Relaxed surfaces of Be4Te3Se (I-42m)

Miller indices refer to the conventional cell with roughly a = 5.5 Å, c = 11.0 Å. A slab's termination, or an adsorbate's site, needn't be the most stable one. Unless it was free, the lattice is the bulk crystal's, which may come from another functional.

A (110) slab (12 Be, 3 Se and 9 Te atoms), relaxed in r2SCAN+rVV10 with the first 8 atoms held:
24
Lattice="6.7533 0 0 -2.2425 6.3701 0 0 0 24.1305" pbc="T T F"
Te 0 0 11.033
Be 0.116 2.448 11.033
Se 2.255 3.185 11.033
Be 2.24 5.448 11.033
Be 3.333 2.422 12.87
Te 3.377 0 12.984
Te -1.121 3.185 12.984
Be -1.165 5.607 13.098
Te 2.349 3.118 6.97
Se -2.191 6.333 7.097
Be 0.283 2.065 7.554
Be 2.657 5.417 7.554
Be -1.172 5.612 8.941
Te 3.36 0.011 9.071
Be 3.302 2.444 9.142
Te 5.616 3.197 9.071
Se 6.735 0.013 14.935
Te 2.236 3.199 14.895
Be -0.035 2.293 15.011
Be 2.336 5.642 15.011
Be -0.89 5.413 16.337
Be 3.678 2.178 16.449
Te -1.046 3.159 17.076
Te 1.184 6.308 17.076

A (102) slab (24 Be, 6 Se and 18 Te atoms), relaxed in r2SCAN+rVV10:
48
Lattice="5.5193 0 0 0 15.5998 0 0 0 24.2054" pbc="T T F"
Te 2.809 5.915 6.994
Te 2.76 13.645 7.039
Te 2.76 1.886 7.054
Se 2.762 9.752 7.216
Be 1.694 3.931 7.612
Be 1.721 7.913 7.658
Be 1.767 11.595 7.714
Be 1.554 15.563 7.764
Be 4.137 1.833 9.097
Be 3.987 9.772 9.076
Be 4.103 13.74 9.088
Te 5.435 3.898 9.161
Be 3.97 5.847 9.16
Te 5.431 7.803 9.181
Te 5.437 11.713 9.196
Se 5.432 15.579 9.207
Be 1.224 0.009 11.073
Te 2.696 1.945 11.085
Be 1.378 3.991 11.116
Se 2.69 5.841 11.074
Be 1.394 7.695 11.144
Te 2.69 9.755 11.144
Te 2.693 13.647 11.122
Be 1.219 11.691 11.271
Be 3.979 5.85 12.935
Be 3.984 1.933 13.133
Te 5.453 3.894 13.083
Te 5.45 7.787 13.061
Be 4.154 9.846 13.062
Se 5.45 11.7 13.132
Be 4.138 13.55 13.09
Te 5.455 15.596 13.12
Se 2.672 1.962 14.999
Te 2.677 5.828 15.01
Te 2.671 9.739 15.024
Be 1.21 11.695 15.046
Te 2.675 13.643 15.044
Be 1.377 0.108 15.109
Be 1.343 3.802 15.117
Be 1.227 7.769 15.129
Be 4.314 1.979 16.442
Be 4.526 5.947 16.491
Be 4.481 9.628 16.547
Be 4.453 13.611 16.593
Se 0.003 7.789 16.99
Te 0 0.055 17.151
Te 0 3.896 17.166
Te 0.049 11.626 17.212

A (103) slab (32 Be, 8 Se and 24 Te atoms), relaxed in r2SCAN+rVV10 with the first 24 atoms held:
64
Lattice="10.3214 0 0 2.9514 10.6367 0 0 0 26.4941" pbc="T T F"
Te 8.095 0.618 11.243
Te 9.571 5.936 11.243
Be 10.381 1.332 11.629
Be 11.856 6.65 11.629
Se 2.935 4.914 12.007
Se 4.41 10.232 12.007
Be 3.553 0.363 12.386
Be 5.029 5.681 12.386
Te 6.62 3.891 12.772
Te 8.095 9.209 12.772
Be 8.819 4.796 13.247
Be 10.295 10.115 13.247
Te 10.305 2.869 13.537
Te 11.78 8.187 13.537
Be 2.25 3.755 13.826
Be 3.725 9.073 13.826
Te 3.668 1.846 14.301
Te 5.144 7.164 14.301
Be 5.954 2.56 14.687
Be 7.429 7.879 14.687
Se 7.353 0.824 15.066
Se 8.829 6.142 15.066
Be 9.448 1.591 15.445
Be 10.923 6.909 15.445
Te 8.83 0.624 7.21
Te 10.034 5.246 7.192
Be 9.094 2.937 7.791
Te 3.719 4.505 7.949
Te 5.226 9.839 7.978
Be 1.85 5.945 8.14
Be 0.63 0.836 8.164
Be 5.738 5.224 8.928
Se 8.841 9.012 8.887
Se 7.308 3.681 9.03
Be 7.272 10.449 8.976
Be 10.854 9.88 9.229
Be 9.351 4.552 9.379
Te 12.425 7.927 9.566
Te 11.048 2.644 9.748
Be 2.973 3.605 10.114
Be 4.366 8.863 10.069
Te 4.395 1.659 10.479
Te 5.892 6.997 10.474
Be 8.215 7.905 10.706
Be 6.675 2.491 10.807
Te 2.209 5.143 15.821
Te 3.672 10.43 15.836
Be 2.933 0.638 16.331
Be 4.385 6.073 16.328
Te 5.849 4.099 16.532
Te 7.405 9.358 16.714
Be 8.307 5.031 16.898
Be 9.732 10.357 17.009
Be 1.59 3.456 17.331
Be 2.983 8.704 17.319
Te 9.586 3.002 17.404
Te 11 8.325 17.503
Be 4.885 2.453 18.044
Be 6.466 7.557 18.094
Se 2.826 1.945 18.155
Se 4.339 7.258 18.172
Be 7.388 3.514 18.509
Te 6.578 1.284 19.09
Te 7.922 5.92 19.094
